Relaxed crystal structures

Li2CdSnSe4 (I-42m), relaxed in r2SCAN+rVV10:
{"group": "I-42m", "cell": {"a": 5.896, "c": 11.799}, "sites": [["Cd", "2a", 0, 0, 0], ["Sn", "2b", 0, 0, 0.5], ["Li", "4d", 0, 0.5, 0.25], ["Se", "8i", 0.2589, 0.2589, 0.1314]]}

Li2MgSnSe4 (Aem2), relaxed in r2SCAN+rVV10:
{"group": "Aem2", "cell": {"a": 8.413, "b": 8.403, "c": 11.509}, "sites": [["Mg", "4a", 0, 0, 0], ["Li", "4b", 0.5, 0, 0.0085], ["Sn", "4c", 0.2565, 0.25, 0.7539], ["Li", "4c", 0.7365, 0.25, 0.7536], ["Se", "8d", 0.2541, 0.0021, 0.8801], ["Se", "4c", -0.0013, 0.25, 0.631], ["Se", "4c", 0.4935, 0.25, 0.6243]]}

NaLiMgSnSe4 (P21), relaxed in r2SCAN+rVV10:
{"group": "P2_1", "cell": {"a": 9.064, "b": 6.832, "c": 7.097, "beta": 89.45}, "sites": [["Mg", "2a", 0.0022, 0.505, 0.3234], ["Li", "2a", 0.4968, 0.5047, 0.327], ["Sn", "2a", 0.7532, 0.0113, 0.181], ["Na", "2a", 0.2746, -0.0033, 0.17], ["Se", "2a", 0.751, 0.3809, 0.2157], ["Se", "2a", 0.2483, 0.4171, 0.1649], ["Se", "2a", 0.9922, 0.8859, 0.3299], ["Se", "2a", 0.5348, 0.8698, 0.3442]]}
